Relaxed structures from a DFT study of an adlayer of Cp on Al-terminated Al3Ta(110)

They can include metastable forms and reference structures, such as a clean host or a free molecule. Learned potentials proposed many of the starting structures, and made any amorphous part.

A slab (Al66C15H15Ta18), relaxed in rev-vdW-DF2 with the first 48 atoms held:
114
Lattice="10.8783 0 0 -2.7196 12.8247 0 0 0 27.5" pbc="T T F"
Al 1.36 2.138 6
Al 4.079 2.138 6
Al 6.799 2.138 6
Al 9.518 2.138 6
Al -1.36 6.412 6
Al 1.36 6.412 6
Al 4.079 6.412 6
Al 6.799 6.412 6
Al -1.36 10.687 6
Al 1.36 10.687 6
Al 4.079 10.687 6
Al 6.799 10.687 6
Al 0 0 7.36
Ta 2.72 0 7.36
Al 5.439 0 7.36
Ta 8.159 0 7.36
Ta 0 4.275 7.36
Al 2.72 4.275 7.36
Ta 5.439 4.275 7.36
Al 8.159 4.275 7.36
Al 0 8.55 7.36
Ta 2.72 8.55 7.36
Al 5.439 8.55 7.36
Ta 8.159 8.55 7.36
Al 1.36 2.138 8.72
Al 4.079 2.138 8.72
Al 6.799 2.138 8.72
Al 9.518 2.138 8.72
Al -1.36 6.412 8.72
Al 1.36 6.412 8.72
Al 4.079 6.412 8.72
Al 6.799 6.412 8.72
Al -1.36 10.687 8.72
Al 1.36 10.687 8.72
Al 4.079 10.687 8.72
Al 6.799 10.687 8.72
Ta 0 0 10.079
Al 2.72 0 10.079
Ta 5.439 0 10.079
Al 8.159 0 10.079
Al 0 4.275 10.079
Ta 2.72 4.275 10.079
Al 5.439 4.275 10.079
Ta 8.159 4.275 10.079
Ta 0 8.55 10.079
Al 2.72 8.55 10.079
Ta 5.439 8.55 10.079
Al 8.159 8.55 10.079
Al 1.358 2.14 11.408
Al 4.08 2.148 11.405
Al 6.798 2.137 11.43
Al 9.519 2.129 11.43
Al -1.356 6.41 11.399
Al 1.36 6.413 11.442
Al 4.079 6.416 11.437
Al 6.795 6.412 11.399
Al -1.359 10.686 11.437
Al 1.357 10.686 11.402
Al 4.083 10.69 11.405
Al 6.802 10.689 11.443
Ta 5.437 12.819 12.739
Ta 0.001 4.271 12.766
Ta 5.434 4.286 12.761
Ta 2.717 8.53 12.77
Ta 8.164 8.56 12.773
Ta 0.005 12.818 12.782
Al 5.451 0.035 13.004
Al 8.156 4.211 13.006
Al 2.718 4.333 12.979
Al 0.004 8.541 13.007
Al 5.44 8.556 13.011
Al 8.15 12.791 13.004
Al 1.362 2.154 14.031
Al 4.074 2.162 14.028
Al 6.814 6.396 14.011
Al 9.5 6.396 14.012
Al 1.387 10.693 14.017
Al 4.078 10.711 14.019
Al 6.787 2.139 14.181
Al 9.518 2.117 14.173
Al 1.349 6.426 14.203
Al 4.09 6.439 14.192
Al -1.352 10.654 14.188
Al 6.789 10.671 14.204
H 2.976 4.529 16.242
H -2.263 12.502 16.276
C 7.377 2.031 16.361
C 8.841 1.968 16.377
C 2.86 5.606 16.362
C 8.421 11.434 16.371
H 9.401 1.038 16.497
H 6.74 1.152 16.505
C 1.617 6.307 16.468
C 3.907 6.551 16.54
C 7.132 10.81 16.462
H 0.658 5.817 16.642
C -1.474 10.426 16.554
H 6.206 11.355 16.649
C 7.027 3.355 16.743
H 4.954 6.293 16.701
H -0.411 10.617 16.701
C 9.302 3.251 16.759
H 6.008 3.735 16.812
C 1.926 7.673 16.79
C 3.305 7.821 16.823
C 8.726 9.194 16.816
C 7.358 9.426 16.776
H -0.528 3.537 16.85
C 8.197 4.104 16.939
H 1.192 8.464 16.932
H 6.576 8.679 16.907
H -1.669 8.233 16.978
H 3.845 8.751 16.99
H 8.242 5.167 17.175

A slab (Al66C15H15Ta18), relaxed in rev-vdW-DF2 with the first 48 atoms held:
114
Lattice="10.8783 0 0 -2.7196 12.8247 0 0 0 27.5" pbc="T T F"
Al 1.36 2.138 6
Al 4.079 2.138 6
Al 6.799 2.138 6
Al 9.518 2.138 6
Al -1.36 6.412 6
Al 1.36 6.412 6
Al 4.079 6.412 6
Al 6.799 6.412 6
Al -1.36 10.687 6
Al 1.36 10.687 6
Al 4.079 10.687 6
Al 6.799 10.687 6
Al 0 0 7.36
Ta 2.72 0 7.36
Al 5.439 0 7.36
Ta 8.159 0 7.36
Ta 0 4.275 7.36
Al 2.72 4.275 7.36
Ta 5.439 4.275 7.36
Al 8.159 4.275 7.36
Al 0 8.55 7.36
Ta 2.72 8.55 7.36
Al 5.439 8.55 7.36
Ta 8.159 8.55 7.36
Al 1.36 2.138 8.72
Al 4.079 2.138 8.72
Al 6.799 2.138 8.72
Al 9.518 2.138 8.72
Al -1.36 6.412 8.72
Al 1.36 6.412 8.72
Al 4.079 6.412 8.72
Al 6.799 6.412 8.72
Al -1.36 10.687 8.72
Al 1.36 10.687 8.72
Al 4.079 10.687 8.72
Al 6.799 10.687 8.72
Ta 0 0 10.079
Al 2.72 0 10.079
Ta 5.439 0 10.079
Al 8.159 0 10.079
Al 0 4.275 10.079
Ta 2.72 4.275 10.079
Al 5.439 4.275 10.079
Ta 8.159 4.275 10.079
Ta 0 8.55 10.079
Al 2.72 8.55 10.079
Ta 5.439 8.55 10.079
Al 8.159 8.55 10.079
Al 1.359 2.142 11.437
Al 4.075 2.132 11.396
Al 6.802 2.13 11.398
Al 9.518 2.139 11.439
Al -1.36 6.413 11.401
Al 1.365 6.417 11.409
Al 4.081 6.416 11.447
Al 6.798 6.412 11.435
Al -1.358 10.697 11.399
Al 1.361 10.686 11.44
Al 4.078 10.677 11.45
Al 6.794 10.69 11.407
Ta 2.713 0.007 12.758
Ta 0 4.26 12.77
Ta 5.444 4.281 12.763
Ta 8.163 8.544 12.786
Ta 2.717 8.562 12.78
Ta 5.438 12.819 12.769
Al -0.003 0.065 12.977
Al 2.722 4.276 13.003
Al 8.162 4.262 12.997
Al 5.435 8.51 13.012
Al 0.005 8.582 12.996
Al 2.715 12.757 12.961
Al 4.094 2.115 14.007
Al 6.782 2.113 14.013
Al -1.33 6.417 14.018
Al 1.362 6.435 14.03
Al -1.374 10.72 14.015
Al 6.802 10.707 14.027
Al 1.37 2.16 14.197
Al 9.51 2.157 14.2
Al 4.079 6.374 14.211
Al 6.811 6.364 14.185
Al 1.344 10.675 14.203
Al 4.074 10.666 14.223
H 2.537 12.769 16.031
H 0.019 0.236 16.233
H 5.825 8.127 16.288
C 2.583 11.708 16.276
C 0.01 1.319 16.357
C 5.69 7.05 16.373
C 9.728 2.138 16.498
C 1.155 2.156 16.501
C 6.729 6.094 16.533
C 4.437 6.353 16.468
C 1.468 10.847 16.497
C 3.77 10.959 16.53
H 0.439 11.191 16.605
H 8.725 1.748 16.673
H 2.166 1.784 16.674
H 7.779 6.344 16.682
H 3.484 6.841 16.671
H 4.755 11.405 16.669
C -0.701 3.467 16.805
C 0.685 3.478 16.806
C 6.12 4.824 16.783
C 4.742 4.981 16.756
H 6.658 3.89 16.937
H 4.005 4.19 16.883
H 1.319 4.35 16.963
H 9.528 4.326 16.963
C 1.98 9.591 16.965
C 3.364 9.665 16.997
H 1.372 8.725 17.224
H 4.039 8.877 17.315

A slab (Al66C15H15Ta18), relaxed in rev-vdW-DF2 with the first 48 atoms held:
114
Lattice="10.8783 0 0 -2.7196 12.8247 0 0 0 27.5" pbc="T T F"
Al 1.36 2.138 6
Al 4.079 2.138 6
Al 6.799 2.138 6
Al 9.518 2.138 6
Al -1.36 6.412 6
Al 1.36 6.412 6
Al 4.079 6.412 6
Al 6.799 6.412 6
Al -1.36 10.687 6
Al 1.36 10.687 6
Al 4.079 10.687 6
Al 6.799 10.687 6
Al 0 0 7.36
Ta 2.72 0 7.36
Al 5.439 0 7.36
Ta 8.159 0 7.36
Ta 0 4.275 7.36
Al 2.72 4.275 7.36
Ta 5.439 4.275 7.36
Al 8.159 4.275 7.36
Al 0 8.55 7.36
Ta 2.72 8.55 7.36
Al 5.439 8.55 7.36
Ta 8.159 8.55 7.36
Al 1.36 2.138 8.72
Al 4.079 2.138 8.72
Al 6.799 2.138 8.72
Al 9.518 2.138 8.72
Al -1.36 6.412 8.72
Al 1.36 6.412 8.72
Al 4.079 6.412 8.72
Al 6.799 6.412 8.72
Al -1.36 10.687 8.72
Al 1.36 10.687 8.72
Al 4.079 10.687 8.72
Al 6.799 10.687 8.72
Ta 0 0 10.079
Al 2.72 0 10.079
Ta 5.439 0 10.079
Al 8.159 0 10.079
Al 0 4.275 10.079
Ta 2.72 4.275 10.079
Al 5.439 4.275 10.079
Ta 8.159 4.275 10.079
Ta 0 8.55 10.079
Al 2.72 8.55 10.079
Ta 5.439 8.55 10.079
Al 8.159 8.55 10.079
Al 1.357 2.135 11.443
Al 4.075 2.134 11.405
Al 6.802 2.139 11.402
Al 9.517 2.139 11.437
Al 1.364 6.413 11.399
Al 4.08 6.408 11.437
Al 6.799 6.412 11.441
Al 9.515 6.415 11.399
Al -1.36 10.696 11.429
Al 1.361 10.688 11.431
Al 4.079 10.676 11.405
Al 6.801 10.684 11.408
Ta 2.722 0.005 12.74
Ta 8.153 0.006 12.782
Ta -0.004 4.265 12.773
Ta 5.442 4.294 12.77
Ta 2.725 8.539 12.761
Ta 8.158 8.553 12.766
Al 0.009 0.035 13.005
Al 2.719 4.27 13.012
Al 8.156 4.284 13.007
Al 5.441 8.491 12.979
Al 0.004 8.614 13.006
Al 2.707 12.789 13.004
Al 4.081 2.114 14.019
Al 6.771 2.131 14.017
Al -1.341 6.429 14.011
Al 1.346 6.429 14.011
Al 4.085 10.662 14.028
Al 6.796 10.672 14.031
Al 1.37 2.153 14.203
Al 9.511 2.171 14.19
Al 4.069 6.386 14.194
Al 6.81 6.397 14.202
Al -1.36 10.706 14.169
Al 1.37 10.686 14.185
H 5.263 8.307 16.24
H 10.434 0.32 16.275
C -0.254 1.388 16.371
C 5.346 7.227 16.362
C 0.794 10.788 16.36
C -0.669 10.861 16.383
C 1.031 2.018 16.464
C 4.267 6.314 16.53
C 6.564 6.488 16.476
H 1.435 11.662 16.515
H -1.225 11.794 16.494
C 9.635 2.392 16.551
H 1.959 1.477 16.65
H 8.574 2.196 16.701
H 3.23 6.607 16.696
H 7.539 6.946 16.651
C 1.135 9.46 16.741
C 0.799 3.401 16.777
C -0.57 3.627 16.814
C 4.829 5.026 16.818
C 6.212 5.132 16.793
H 2.152 9.074 16.809
C -1.139 9.581 16.761
H 1.577 4.151 16.908
H 6.921 4.318 16.939
C -0.038 8.72 16.939
H 8.69 9.303 16.855
H 4.259 4.113 16.981
H 9.82 4.587 16.974
H -0.092 7.657 17.173

A slab (Al66C15H15Ta18), relaxed in rev-vdW-DF2 with the first 48 atoms held:
114
Lattice="10.8783 0 0 -2.7196 12.8247 0 0 0 27.5" pbc="T T F"
Al 1.36 2.138 6
Al 4.079 2.138 6
Al 6.799 2.138 6
Al 9.518 2.138 6
Al -1.36 6.412 6
Al 1.36 6.412 6
Al 4.079 6.412 6
Al 6.799 6.412 6
Al -1.36 10.687 6
Al 1.36 10.687 6
Al 4.079 10.687 6
Al 6.799 10.687 6
Al 0 0 7.36
Ta 2.72 0 7.36
Al 5.439 0 7.36
Ta 8.159 0 7.36
Ta 0 4.275 7.36
Al 2.72 4.275 7.36
Ta 5.439 4.275 7.36
Al 8.159 4.275 7.36
Al 0 8.55 7.36
Ta 2.72 8.55 7.36
Al 5.439 8.55 7.36
Ta 8.159 8.55 7.36
Al 1.36 2.138 8.72
Al 4.079 2.138 8.72
Al 6.799 2.138 8.72
Al 9.518 2.138 8.72
Al -1.36 6.412 8.72
Al 1.36 6.412 8.72
Al 4.079 6.412 8.72
Al 6.799 6.412 8.72
Al -1.36 10.687 8.72
Al 1.36 10.687 8.72
Al 4.079 10.687 8.72
Al 6.799 10.687 8.72
Ta 0 0 10.079
Al 2.72 0 10.079
Ta 5.439 0 10.079
Al 8.159 0 10.079
Al 0 4.275 10.079
Ta 2.72 4.275 10.079
Al 5.439 4.275 10.079
Ta 8.159 4.275 10.079
Ta 0 8.55 10.079
Al 2.72 8.55 10.079
Ta 5.439 8.55 10.079
Al 8.159 8.55 10.079
Al 1.364 2.135 11.399
Al 4.079 2.138 11.441
Al 6.798 2.141 11.438
Al 9.514 2.137 11.399
Al -1.357 6.414 11.443
Al 1.361 6.411 11.438
Al 4.076 6.411 11.401
Al 6.803 6.415 11.405
Al -1.36 10.679 11.431
Al 1.357 10.69 11.409
Al 4.08 10.698 11.405
Al 6.797 10.687 11.429
Ta 8.156 8.544 12.74
Ta 8.153 0.01 12.76
Ta 0.004 4.285 12.773
Ta 5.437 4.255 12.77
Ta 2.724 8.543 12.782
Ta 0 12.822 12.766
Al 5.437 0.059 12.98
Al 2.722 4.267 13.006
Al 8.159 4.279 13.012
Al -0.01 8.515 13.007
Al 5.45 8.584 13.003
Al 8.155 12.76 13.005
Al 1.341 2.12 14.011
Al 9.533 2.121 14.011
Al 4.107 6.418 14.015
Al 6.798 6.436 14.019
Al 1.36 10.703 14.032
Al 4.072 10.711 14.027
Al 4.068 2.154 14.201
Al 6.809 2.162 14.195
Al 1.369 6.379 14.192
Al 9.508 6.395 14.202
Al -1.363 10.669 14.174
Al 6.785 10.686 14.18
H 5.557 0.239 16.241
H 0.363 8.247 16.271
C 5.502 1.321 16.363
C 0.211 7.173 16.372
C -2.04 10.544 16.376
C 7.373 10.559 16.362
C 4.304 2.09 16.484
C 6.605 2.207 16.521
C 1.241 6.206 16.534
C -1.046 6.496 16.478
H -1.454 9.632 16.51
H 6.763 9.659 16.495
H 3.318 1.657 16.659
H 7.633 1.886 16.69
H 2.293 6.446 16.69
H 8.884 7.002 16.666
C 6.979 11.869 16.743
C 4.691 3.438 16.796
C 6.076 3.509 16.812
C 0.616 4.946 16.805
C -0.76 5.122 16.783
C -1.622 11.843 16.759
H -0.584 12.164 16.847
H 5.947 12.213 16.815
H 4.004 4.269 16.942
H 9.37 4.342 16.919
C 8.124 12.657 16.939
H 1.141 4.005 16.959
H 6.669 4.408 16.971
H -0.025 0.896 17.174

A slab (Al66C20H20Ta18), relaxed in rev-vdW-DF2 with the first 48 atoms held:
124
Lattice="10.8783 0 0 -2.7196 12.8247 0 0 0 27.5" pbc="T T F"
Al 1.36 2.138 6
Al 4.079 2.138 6
Al 6.799 2.138 6
Al 9.518 2.138 6
Al -1.36 6.412 6
Al 1.36 6.412 6
Al 4.079 6.412 6
Al 6.799 6.412 6
Al -1.36 10.687 6
Al 1.36 10.687 6
Al 4.079 10.687 6
Al 6.799 10.687 6
Al 0 0 7.36
Ta 2.72 0 7.36
Al 5.439 0 7.36
Ta 8.159 0 7.36
Ta 0 4.275 7.36
Al 2.72 4.275 7.36
Ta 5.439 4.275 7.36
Al 8.159 4.275 7.36
Al 0 8.55 7.36
Ta 2.72 8.55 7.36
Al 5.439 8.55 7.36
Ta 8.159 8.55 7.36
Al 1.36 2.138 8.72
Al 4.079 2.138 8.72
Al 6.799 2.138 8.72
Al 9.518 2.138 8.72
Al -1.36 6.412 8.72
Al 1.36 6.412 8.72
Al 4.079 6.412 8.72
Al 6.799 6.412 8.72
Al -1.36 10.687 8.72
Al 1.36 10.687 8.72
Al 4.079 10.687 8.72
Al 6.799 10.687 8.72
Ta 0 0 10.079
Al 2.72 0 10.079
Ta 5.439 0 10.079
Al 8.159 0 10.079
Al 0 4.275 10.079
Ta 2.72 4.275 10.079
Al 5.439 4.275 10.079
Ta 8.159 4.275 10.079
Ta 0 8.55 10.079
Al 2.72 8.55 10.079
Ta 5.439 8.55 10.079
Al 8.159 8.55 10.079
Al 1.36 2.132 11.433
Al 4.076 2.135 11.429
Al 6.8 2.141 11.425
Al 9.519 2.137 11.426
Al 1.367 6.412 11.4
Al 4.08 6.405 11.441
Al 9.516 6.416 11.399
Al -1.361 10.692 11.43
Al 1.358 10.686 11.423
Al 4.077 10.679 11.403
Al 6.801 10.684 11.403
Al 6.798 6.41 11.451
Ta 2.717 0.002 12.726
Ta 8.161 0.008 12.771
Ta 0.001 4.274 12.759
Ta 5.44 4.291 12.755
Ta 2.723 8.546 12.757
Ta 8.159 8.558 12.757
Al 5.441 8.506 12.948
Al 0.011 0.022 12.994
Al 5.429 0.005 13.007
Al 8.148 4.265 13.047
Al -0.001 8.594 12.981
Al 2.731 4.241 13.05
Al -1.342 6.424 14.014
Al 1.358 6.423 14.012
Al 4.078 10.68 14.025
Al 6.781 10.676 14.023
Al 6.8 2.119 14.147
Al 1.35 10.661 14.144
Al 1.364 2.137 14.173
Al 4.08 2.082 14.152
Al 9.539 2.165 14.158
Al 4.081 6.395 14.183
Al 6.806 6.41 14.213
Al -1.378 10.703 14.171
H 4.727 8.429 15.948
C 5.062 7.436 16.245
C 6.163 2.256 16.309
H 6.631 3.244 16.299
H 7.277 7.718 16.344
C 0.655 10.51 16.298
H 9.994 0.655 16.386
C 10.414 1.662 16.386
C 0.952 1.962 16.384
C 4.706 2.111 16.367
H 4.036 2.973 16.424
C 6.438 7.024 16.367
C -0.784 10.783 16.376
H 1.41 11.29 16.433
H 1.72 1.207 16.547
H -1.212 11.781 16.498
C 9.73 2.866 16.68
C 1.081 3.346 16.719
H 1.793 8.642 16.713
C 0.835 9.16 16.69
H 8.657 2.972 16.818
H 2.021 3.892 16.808
C 4.256 6.403 16.779
C -1.399 9.589 16.823
C 6.714 1.08 16.878
C -0.193 3.895 16.86
H 3.173 6.443 16.9
C 4.45 0.865 16.985
H 7.773 0.852 16.972
C 6.433 5.761 17.041
C -0.417 8.592 16.974
H 8.411 9.465 16.99
H -0.42 4.941 17.055
H 3.466 0.461 17.213
C 5.67 0.222 17.255
H 7.325 5.2 17.321
C 5.113 5.382 17.273
H -0.601 7.557 17.258
H 3.074 12.056 17.691
H 4.791 4.465 17.76

A slab (Al66C20H20Ta18), relaxed in rev-vdW-DF2 with the first 48 atoms held:
124
Lattice="10.8783 0 0 -2.7196 12.8247 0 0 0 27.5" pbc="T T F"
Al 1.36 2.138 6
Al 4.079 2.138 6
Al 6.799 2.138 6
Al 9.518 2.138 6
Al -1.36 6.412 6
Al 1.36 6.412 6
Al 4.079 6.412 6
Al 6.799 6.412 6
Al -1.36 10.687 6
Al 1.36 10.687 6
Al 4.079 10.687 6
Al 6.799 10.687 6
Al 0 0 7.36
Ta 2.72 0 7.36
Al 5.439 0 7.36
Ta 8.159 0 7.36
Ta 0 4.275 7.36
Al 2.72 4.275 7.36
Ta 5.439 4.275 7.36
Al 8.159 4.275 7.36
Al 0 8.55 7.36
Ta 2.72 8.55 7.36
Al 5.439 8.55 7.36
Ta 8.159 8.55 7.36
Al 1.36 2.138 8.72
Al 4.079 2.138 8.72
Al 6.799 2.138 8.72
Al 9.518 2.138 8.72
Al -1.36 6.412 8.72
Al 1.36 6.412 8.72
Al 4.079 6.412 8.72
Al 6.799 6.412 8.72
Al -1.36 10.687 8.72
Al 1.36 10.687 8.72
Al 4.079 10.687 8.72
Al 6.799 10.687 8.72
Ta 0 0 10.079
Al 2.72 0 10.079
Ta 5.439 0 10.079
Al 8.159 0 10.079
Al 0 4.275 10.079
Ta 2.72 4.275 10.079
Al 5.439 4.275 10.079
Ta 8.159 4.275 10.079
Ta 0 8.55 10.079
Al 2.72 8.55 10.079
Ta 5.439 8.55 10.079
Al 8.159 8.55 10.079
Al 1.361 2.135 11.409
Al 4.078 2.134 11.402
Al 6.801 2.133 11.402
Al 9.519 2.135 11.408
Al -1.357 6.419 11.432
Al 1.36 6.421 11.437
Al 4.08 6.421 11.428
Al 6.797 6.421 11.428
Al -1.359 10.687 11.432
Al 1.362 10.684 11.441
Al 4.08 10.685 11.441
Al 6.802 10.687 11.431
Ta 5.439 4.275 12.741
Ta 0.001 4.283 12.765
Ta 2.723 8.56 12.775
Ta 8.16 8.555 12.761
Ta 0 12.812 12.762
Ta 5.444 12.812 12.759
Al 2.721 12.776 12.944
Al 8.161 12.787 12.945
Al 2.723 4.298 13.002
Al 8.157 4.296 13.003
Al 0.003 8.538 13.017
Al 5.441 8.543 13.019
Al 1.361 2.132 14.036
Al 4.084 2.13 14.02
Al 6.8 2.129 14.02
Al 9.521 2.13 14.034
Al 1.361 6.404 14.182
Al 4.087 6.39 14.156
Al 6.79 6.39 14.157
Al 9.516 6.399 14.168
Al -1.369 10.674 14.177
Al 1.371 10.688 14.204
Al 4.077 10.695 14.205
Al 6.821 10.671 14.173
H 5.458 0.095 15.838
H -0.071 8.203 16.162
C 2.74 11.888 16.186
H 6.77 12.226 16.2
H -1.468 12.331 16.228
C 4.687 6.533 16.342
C -0.039 7.127 16.306
C 7.397 11.339 16.299
C -2.034 11.406 16.341
C 6.145 6.54 16.352
C -1.169 6.279 16.46
C 1.133 6.333 16.471
H 4.089 7.438 16.466
H 6.73 7.451 16.48
C 1.588 11.117 16.503
C 3.89 11.125 16.52
H 8.703 6.651 16.626
H 0.595 11.552 16.585
H 4.883 11.555 16.616
C 4.281 5.211 16.671
C 6.555 5.219 16.686
H 2.115 6.755 16.673
C 5.419 4.413 16.84
H 3.257 4.86 16.751
H 7.579 4.869 16.779
C -0.684 4.969 16.779
C 0.7 5.002 16.789
H 9.583 4.084 16.948
C 7.024 10.1 16.897
H 1.344 4.143 16.971
H 6.01 9.741 17.041
C -1.583 10.215 16.964
H 5.422 3.345 17.052
C 2.046 9.907 17.129
C 3.43 9.916 17.141
H -0.556 9.976 17.212
C 8.185 9.412 17.271
H 1.421 9.111 17.527
H 4.063 9.141 17.569
H 8.228 8.44 17.755

A slab (Al66C20H20Ta18), relaxed in rev-vdW-DF2 with the first 48 atoms held:
124
Lattice="10.8783 0 0 -2.7196 12.8247 0 0 0 27.5" pbc="T T F"
Al 1.36 2.138 6
Al 4.079 2.138 6
Al 6.799 2.138 6
Al 9.518 2.138 6
Al -1.36 6.412 6
Al 1.36 6.412 6
Al 4.079 6.412 6
Al 6.799 6.412 6
Al -1.36 10.687 6
Al 1.36 10.687 6
Al 4.079 10.687 6
Al 6.799 10.687 6
Al 0 0 7.36
Ta 2.72 0 7.36
Al 5.439 0 7.36
Ta 8.159 0 7.36
Ta 0 4.275 7.36
Al 2.72 4.275 7.36
Ta 5.439 4.275 7.36
Al 8.159 4.275 7.36
Al 0 8.55 7.36
Ta 2.72 8.55 7.36
Al 5.439 8.55 7.36
Ta 8.159 8.55 7.36
Al 1.36 2.138 8.72
Al 4.079 2.138 8.72
Al 6.799 2.138 8.72
Al 9.518 2.138 8.72
Al -1.36 6.412 8.72
Al 1.36 6.412 8.72
Al 4.079 6.412 8.72
Al 6.799 6.412 8.72
Al -1.36 10.687 8.72
Al 1.36 10.687 8.72
Al 4.079 10.687 8.72
Al 6.799 10.687 8.72
Ta 0 0 10.079
Al 2.72 0 10.079
Ta 5.439 0 10.079
Al 8.159 0 10.079
Al 0 4.275 10.079
Ta 2.72 4.275 10.079
Al 5.439 4.275 10.079
Ta 8.159 4.275 10.079
Ta 0 8.55 10.079
Al 2.72 8.55 10.079
Ta 5.439 8.55 10.079
Al 8.159 8.55 10.079
Al 1.361 2.138 11.424
Al 4.076 2.136 11.435
Al 6.799 2.137 11.434
Al 9.513 2.139 11.425
Al 1.361 6.413 11.434
Al 4.075 6.411 11.425
Al 6.802 6.41 11.425
Al 9.516 6.413 11.434
Al -1.361 10.684 11.406
Al 1.359 10.687 11.407
Al 4.078 10.69 11.407
Al 6.798 10.687 11.406
Ta -0.003 4.29 12.749
Ta 5.436 4.26 12.748
Ta 2.717 0 12.753
Ta 8.155 0.002 12.755
Ta 2.717 8.55 12.754
Ta 8.157 8.548 12.755
Al 5.436 0.032 12.942
Al -0.002 8.518 12.942
Al -0.002 0.031 12.981
Al 5.436 8.518 12.982
Al 2.717 4.274 13.097
Al 8.156 4.275 13.094
Al -1.363 10.688 14.029
Al 1.357 10.688 14.033
Al 4.078 10.686 14.03
Al 6.797 10.687 14.028
Al 1.354 2.112 14.149
Al 4.083 2.142 14.176
Al 6.781 2.143 14.174
Al 9.514 2.114 14.152
Al -1.353 6.407 14.176
Al 1.346 6.406 14.173
Al 4.075 6.436 14.151
Al 6.793 6.435 14.15
H 4.093 0.495 16.138
H 6.727 0.486 16.132
H -1.337 8.05 16.141
H 1.298 8.063 16.135
C 4.689 1.394 16.293
C 6.138 1.389 16.292
C 0.714 2.077 16.33
C 10.126 2.093 16.332
C 4.695 6.454 16.329
C 6.161 6.46 16.333
C -0.74 7.151 16.293
C 0.709 7.161 16.293
H 4.123 5.531 16.448
H 1.299 2.992 16.454
H 9.56 3.02 16.455
H 6.739 5.541 16.457
C 1.106 0.782 16.753
C 9.707 0.807 16.757
C 4.283 7.742 16.753
C 6.56 7.751 16.76
H 2.13 0.433 16.86
H 8.676 0.483 16.869
H 3.254 8.076 16.859
H 7.587 8.091 16.873
C 10.837 0.001 16.965
C 4.278 2.567 16.982
C 6.558 2.559 16.981
C -1.147 5.974 16.98
C 1.132 5.99 16.978
C 5.418 8.541 16.967
H 3.248 2.85 17.195
H 7.589 2.837 17.192
H 2.164 5.717 17.19
H 8.703 5.686 17.192
H 5.414 9.593 17.248
H 8.108 11.773 17.247
C 5.42 3.282 17.375
C -0.002 5.262 17.37
H 5.423 4.23 17.908
H 0.005 4.313 17.9

A slab (Al66C20H20Ta18), relaxed in rev-vdW-DF2 with the first 48 atoms held:
124
Lattice="10.8783 0 0 -2.7196 12.8247 0 0 0 27.5" pbc="T T F"
Al 1.36 2.138 6
Al 4.079 2.138 6
Al 6.799 2.138 6
Al 9.518 2.138 6
Al -1.36 6.412 6
Al 1.36 6.412 6
Al 4.079 6.412 6
Al 6.799 6.412 6
Al -1.36 10.687 6
Al 1.36 10.687 6
Al 4.079 10.687 6
Al 6.799 10.687 6
Al 0 0 7.36
Ta 2.72 0 7.36
Al 5.439 0 7.36
Ta 8.159 0 7.36
Ta 0 4.275 7.36
Al 2.72 4.275 7.36
Ta 5.439 4.275 7.36
Al 8.159 4.275 7.36
Al 0 8.55 7.36
Ta 2.72 8.55 7.36
Al 5.439 8.55 7.36
Ta 8.159 8.55 7.36
Al 1.36 2.138 8.72
Al 4.079 2.138 8.72
Al 6.799 2.138 8.72
Al 9.518 2.138 8.72
Al -1.36 6.412 8.72
Al 1.36 6.412 8.72
Al 4.079 6.412 8.72
Al 6.799 6.412 8.72
Al -1.36 10.687 8.72
Al 1.36 10.687 8.72
Al 4.079 10.687 8.72
Al 6.799 10.687 8.72
Ta 0 0 10.079
Al 2.72 0 10.079
Ta 5.439 0 10.079
Al 8.159 0 10.079
Al 0 4.275 10.079
Ta 2.72 4.275 10.079
Al 5.439 4.275 10.079
Ta 8.159 4.275 10.079
Ta 0 8.55 10.079
Al 2.72 8.55 10.079
Ta 5.439 8.55 10.079
Al 8.159 8.55 10.079
Al 1.363 2.135 11.398
Al 4.079 2.131 11.443
Al 6.798 2.134 11.433
Al 9.514 2.137 11.401
Al -1.358 6.415 11.441
Al 1.358 6.414 11.435
Al 4.075 6.416 11.403
Al 6.8 6.417 11.402
Al -1.356 10.683 11.423
Al 1.361 10.69 11.429
Al 4.078 10.7 11.433
Al 6.798 10.691 11.422
Ta 8.16 0.005 12.746
Ta 8.156 8.546 12.748
Ta -0.001 4.279 12.758
Ta 5.436 4.26 12.756
Ta 2.721 8.556 12.759
Ta 0.001 12.813 12.758
Al 5.44 0.008 12.975
Al 2.722 4.268 13.003
Al 8.155 4.277 13.001
Al -0.007 8.518 13.025
Al 5.444 8.609 13.027
Al 8.16 12.781 12.977
Al 1.345 2.117 14.009
Al 9.52 2.117 14.013
Al 4.082 6.44 14.014
Al 6.78 6.436 14.009
Al 4.067 2.163 14.205
Al 6.799 2.163 14.17
Al 1.359 6.367 14.17
Al 9.501 6.372 14.196
Al -1.346 10.694 14.15
Al 1.376 10.659 14.154
Al 4.082 10.681 14.181
Al 6.816 10.732 14.164
H 0.384 8.067 16.25
H 1.87 12.225 16.289
C 5.905 1.727 16.414
C 4.492 2.057 16.417
C 0.19 7.004 16.354
C -2.048 10.597 16.394
C 7.382 10.818 16.354
C 3.736 10.952 16.35
C 2.311 11.237 16.389
H 4.498 11.725 16.439
H 6.315 0.723 16.461
C 1.165 5.99 16.543
C -1.104 6.391 16.45
H -1.597 9.607 16.49
H 3.702 1.338 16.643
H 8.856 6.944 16.65
H 6.673 10.015 16.574
C 6.619 2.918 16.658
C 4.405 3.457 16.708
H 2.235 6.16 16.66
C 7.181 12.182 16.719
H 7.701 2.983 16.759
H 3.476 4.02 16.786
C 5.693 3.979 16.821
C 0.48 4.767 16.808
C -0.885 5.011 16.773
C -1.45 11.823 16.753
H 6.221 12.69 16.786
H 9.208 4.277 16.934
C 3.895 9.627 16.872
C 1.666 10.093 16.896
H -0.383 12.003 16.861
C -2.458 12.798 16.912
H 0.955 3.803 16.982
H 5.948 5.024 16.987
H 4.84 9.101 16.998
H 0.423 1.026 17.141
H 0.601 10.011 17.103
C 2.642 9.106 17.173
H 2.443 8.117 17.574
